Relaxed structures: P-6m2 GaSe(0001) on P63/mmc InGaO3(0001)

3 cells of GaSe(0001) on 4 of InGaO3(0001), with [1-100] along [11-20]; the film is strained by +2.0% and +2.0% in the plane and −1.2% along its normal. The learned potential PET-MAD placed the film on the substrate, for up to three pairs of terminations. DFT then relaxed up to 6 Å on each side of the interface, with the rest of the substrate held and the rest of the film rigid, and the same atoms of each slab alone.

The interface (36 Ga, 12 In, 36 O and 24 Se atoms), relaxed in r2SCAN+rVV10:
108
Lattice="-6.643 0 0 3.3215 -5.753 0 0 0 64" pbc="T T F"
O -2.057 -3.109 6.896
O -3.718 -0.233 6.896
Ga -1.288 -4.582 7.596
Ga -2.949 -1.706 7.596
O -1.617 -4.769 9.378
O -3.278 -1.892 9.378
O 1.619 -4.818 9.46
O -0.042 -1.941 9.46
In 1.618 -2.9 10.416
In -0.043 -0.024 10.416
In 0.03 -5.734 10.572
In -1.631 -2.858 10.572
O -3.312 -3.828 11.503
O -4.972 -0.952 11.503
O -0.011 -3.84 11.579
O -1.672 -0.963 11.579
Ga -3.322 -3.835 13.497
Ga 0 -3.835 13.497
O -1.661 -2.877 13.497
O 1.661 -2.877 13.497
Ga -4.982 -0.959 13.497
Ga -1.661 -0.959 13.497
O -3.322 0 13.497
O 0 0 13.497
O -3.322 -3.835 15.452
O 0 -3.835 15.452
O -4.982 -0.959 15.452
O -1.661 -0.959 15.452
In -1.661 -2.877 16.503
In 1.661 -2.877 16.503
In -3.322 0 16.503
In 0 0 16.503
O -1.661 -4.794 17.555
O 1.661 -4.794 17.555
O -3.322 -1.918 17.555
O 0 -1.918 17.555
Ga -1.661 -4.794 19.51
Ga 1.661 -4.794 19.51
O -1.661 -2.877 19.51
O 1.661 -2.877 19.51
Ga -3.322 -1.918 19.51
Ga 0 -1.918 19.51
O -3.322 0 19.51
O 0 0 19.51
O 1.664 -4.792 21.425
O 0.003 -1.916 21.427
O -1.663 -4.795 21.508
O -3.323 -1.92 21.508
In 1.635 -2.891 22.416
In -0.025 -0.015 22.415
In 0.04 -5.73 22.607
In -1.621 -2.854 22.615
O -3.38 -3.869 23.627
O 0.057 -3.806 23.563
O -5.035 -0.989 23.632
O -1.606 -0.924 23.563
Ga -3.906 -4.171 25.346
Ga -5.523 -1.268 25.366
O -4.796 -2.771 26.049
O -3.134 -5.639 26.05
Se 1.752 -4.737 28.627
Se -1.558 -2.817 28.58
Se -4.868 -0.89 28.643
Ga -0.456 -4.713 29.741
Ga -3.765 -2.818 29.723
Ga -0.461 -0.9 29.721
Ga -0.452 -4.729 32.172
Ga -3.768 -2.819 32.162
Ga -0.451 -0.903 32.16
Se 1.764 -4.734 33.286
Se -1.557 -2.816 33.286
Se -4.879 -0.899 33.286
Se -2.664 -4.734 36.52
Se 0.658 -2.817 36.52
Se -2.664 -0.899 36.52
Ga 1.764 -4.735 37.646
Ga -1.557 -2.817 37.646
Ga -4.879 -0.9 37.646
Ga 1.762 -4.737 40.08
Ga -1.56 -2.82 40.08
Ga -4.881 -0.902 40.08
Se -2.667 -4.737 41.207
Se 0.655 -2.819 41.207
Se -2.667 -0.901 41.207
Se 1.768 -4.732 44.437
Se -1.554 -2.814 44.437
Se -4.875 -0.896 44.437
Ga -0.448 -4.733 45.561
Ga -3.769 -2.815 45.561
Ga -0.448 -0.897 45.561
Ga -0.45 -4.735 47.994
Ga -3.771 -2.817 47.994
Ga -0.45 -0.9 47.994
Se 1.764 -4.734 49.118
Se -1.557 -2.816 49.118
Se -4.879 -0.899 49.118
Se -2.664 -4.734 52.352
Se 0.658 -2.817 52.352
Se -2.664 -0.899 52.352
Ga 1.766 -4.736 53.48
Ga -1.556 -2.818 53.48
Ga -4.878 -0.9 53.48
Ga 1.759 -4.735 55.923
Ga -1.562 -2.818 55.923
Ga -4.884 -0.9 55.923
Se -2.668 -4.734 57.051
Se 0.653 -2.816 57.051
Se -2.668 -0.899 57.051

The strained slab of P-6m2 GaSe(0001) alone (24 Ga and 24 Se atoms), relaxed in r2SCAN+rVV10:
48
Lattice="-6.643 0 0 3.3215 -5.753 0 0 0 43.2" pbc="T T F"
Se 1.762 -4.732 7.369
Se -1.559 -2.815 7.369
Se -4.881 -0.897 7.369
Ga -0.454 -4.733 8.496
Ga -3.775 -2.816 8.496
Ga -0.454 -0.898 8.496
Ga -0.448 -4.734 10.938
Ga -3.77 -2.816 10.938
Ga -0.448 -0.898 10.938
Se 1.766 -4.732 12.066
Se -1.555 -2.814 12.066
Se -4.877 -0.897 12.066
Se -2.662 -4.733 15.3
Se 0.66 -2.815 15.3
Se -2.662 -0.897 15.3
Ga 1.766 -4.733 16.426
Ga -1.555 -2.816 16.426
Ga -4.877 -0.898 16.426
Ga 1.764 -4.736 18.86
Ga -1.558 -2.818 18.86
Ga -4.879 -0.9 18.86
Se -2.665 -4.735 19.986
Se 0.656 -2.817 19.986
Se -2.665 -0.899 19.986
Se 1.769 -4.73 23.217
Se -1.552 -2.812 23.217
Se -4.874 -0.895 23.217
Ga -0.446 -4.731 24.341
Ga -3.767 -2.813 24.341
Ga -0.446 -0.895 24.341
Ga -0.448 -4.733 26.774
Ga -3.77 -2.815 26.774
Ga -0.448 -0.898 26.774
Se 1.766 -4.732 27.898
Se -1.555 -2.814 27.898
Se -4.877 -0.897 27.898
Se -2.662 -4.733 31.132
Se 0.66 -2.815 31.132
Se -2.662 -0.897 31.132
Ga 1.767 -4.734 32.26
Ga -1.554 -2.816 32.26
Ga -4.876 -0.898 32.26
Ga 1.761 -4.733 34.703
Ga -1.561 -2.816 34.703
Ga -4.882 -0.898 34.703
Se -2.667 -4.732 35.831
Se 0.655 -2.815 35.831
Se -2.667 -0.897 35.831

The interface (36 Ga, 12 In, 36 O and 24 Se atoms), relaxed in r2SCAN+rVV10:
108
Lattice="-6.643 0 0 3.3215 -5.753 0 0 0 64" pbc="T T F"
O -2.057 -3.109 6.899
O -3.718 -0.233 6.899
Ga -1.288 -4.582 7.599
Ga -2.949 -1.706 7.599
O -1.617 -4.769 9.381
O -3.278 -1.892 9.381
O 1.619 -4.818 9.463
O -0.042 -1.941 9.463
In 1.618 -2.9 10.419
In -0.043 -0.024 10.419
In 0.03 -5.734 10.575
In -1.631 -2.858 10.575
O -3.312 -3.828 11.506
O -4.972 -0.952 11.506
O -0.011 -3.84 11.582
O -1.672 -0.963 11.582
Ga -3.322 -3.835 13.5
Ga 0 -3.835 13.5
O -1.661 -2.877 13.5
O 1.661 -2.877 13.5
Ga -4.982 -0.959 13.5
Ga -1.661 -0.959 13.5
O -3.322 0 13.5
O 0 0 13.5
O -3.322 -3.835 15.455
O 0 -3.835 15.455
O -4.982 -0.959 15.455
O -1.661 -0.959 15.455
In -1.661 -2.877 16.506
In 1.661 -2.877 16.506
In -3.322 0 16.506
In 0 0 16.506
O -1.661 -4.794 17.558
O 1.661 -4.794 17.558
O -3.322 -1.918 17.558
O 0 -1.918 17.558
Ga -1.661 -4.794 19.513
Ga 1.661 -4.794 19.513
O -1.661 -2.877 19.513
O 1.661 -2.877 19.513
Ga -3.322 -1.918 19.513
Ga 0 -1.918 19.513
O -3.322 0 19.513
O 0 0 19.513
O 1.663 -4.793 21.43
O 0.003 -1.916 21.428
O -1.663 -4.796 21.511
O -3.324 -1.919 21.511
In 1.635 -2.892 22.418
In -0.027 -0.015 22.418
In 0.04 -5.73 22.618
In -1.622 -2.854 22.61
O -3.375 -3.865 23.636
O 0.054 -3.801 23.566
O -5.041 -0.992 23.629
O -1.604 -0.93 23.566
Ga -5.569 -1.295 25.347
Ga -3.865 -4.146 25.37
O -3.138 -5.65 26.05
O -4.799 -2.763 26.053
Se 0.027 -5.737 28.581
Se -3.283 -3.81 28.648
Se 0.016 -1.903 28.622
Ga -2.18 -5.74 29.723
Ga 1.122 -3.818 29.722
Ga -2.19 -1.879 29.741
Ga -2.183 -5.739 32.162
Ga 1.134 -3.822 32.161
Ga -2.188 -1.896 32.173
Se 0.028 -5.736 33.287
Se -3.294 -3.818 33.287
Se 0.028 -1.901 33.287
Se -2.181 -5.731 36.517
Se 1.141 -3.814 36.517
Se -2.181 -1.896 36.517
Ga 2.247 -5.732 37.641
Ga -1.075 -3.814 37.641
Ga -4.396 -1.897 37.641
Ga 2.245 -5.734 40.074
Ga -1.077 -3.817 40.074
Ga -4.398 -1.899 40.074
Se -2.184 -5.734 41.199
Se 1.138 -3.816 41.199
Se -2.184 -1.898 41.199
Se 0.031 -5.734 44.432
Se -3.29 -3.816 44.432
Se 0.031 -1.899 44.432
Ga -2.184 -5.734 45.559
Ga 1.138 -3.817 45.559
Ga -2.184 -1.899 45.559
Ga -2.186 -5.737 47.993
Ga 1.135 -3.819 47.993
Ga -2.186 -1.901 47.993
Se 0.028 -5.736 49.119
Se -3.294 -3.818 49.119
Se 0.028 -1.901 49.119
Se -2.181 -5.731 52.35
Se 1.141 -3.814 52.35
Se -2.181 -1.896 52.35
Ga 2.248 -5.732 53.477
Ga -1.073 -3.815 53.477
Ga -4.395 -1.897 53.477
Ga 2.242 -5.732 55.919
Ga -1.079 -3.814 55.919
Ga -4.401 -1.897 55.919
Se -2.185 -5.731 57.047
Se 1.136 -3.813 57.047
Se -2.185 -1.896 57.047

The strained slab of P-6m2 GaSe(0001) alone (24 Ga and 24 Se atoms), relaxed in r2SCAN+rVV10:
48
Lattice="-6.643 0 0 3.3215 -5.753 0 0 0 43.2" pbc="T T F"
Se 0.022 -5.737 7.37
Se -3.299 -3.818 7.371
Se 0.023 -1.901 7.372
Ga -2.193 -5.737 8.499
Ga 1.13 -3.821 8.499
Ga -2.193 -1.902 8.499
Ga -2.185 -5.737 10.941
Ga 1.136 -3.821 10.941
Ga -2.185 -1.902 10.942
Se 0.029 -5.736 12.069
Se -3.293 -3.818 12.069
Se 0.029 -1.901 12.069
Se -2.18 -5.731 15.299
Se 1.142 -3.814 15.299
Se -2.18 -1.896 15.299
Ga 2.248 -5.732 16.424
Ga -1.073 -3.814 16.424
Ga -4.395 -1.897 16.424
Ga 2.246 -5.734 18.856
Ga -1.076 -3.817 18.856
Ga -4.397 -1.899 18.856
Se -2.183 -5.733 19.981
Se 1.139 -3.816 19.981
Se -2.183 -1.898 19.981
Se 0.032 -5.734 23.215
Se -3.289 -3.816 23.215
Se 0.032 -1.899 23.215
Ga -2.183 -5.734 24.341
Ga 1.139 -3.817 24.341
Ga -2.183 -1.899 24.341
Ga -2.185 -5.737 26.775
Ga 1.136 -3.819 26.775
Ga -2.185 -1.901 26.775
Se 0.029 -5.736 27.902
Se -3.293 -3.818 27.902
Se 0.029 -1.901 27.902
Se -2.18 -5.731 31.132
Se 1.142 -3.814 31.132
Se -2.18 -1.896 31.132
Ga 2.249 -5.732 32.259
Ga -1.072 -3.815 32.259
Ga -4.394 -1.897 32.259
Ga 2.244 -5.732 34.702
Ga -1.078 -3.814 34.702
Ga -4.399 -1.897 34.702
Se -2.184 -5.731 35.83
Se 1.137 -3.813 35.83
Se -2.184 -1.895 35.83
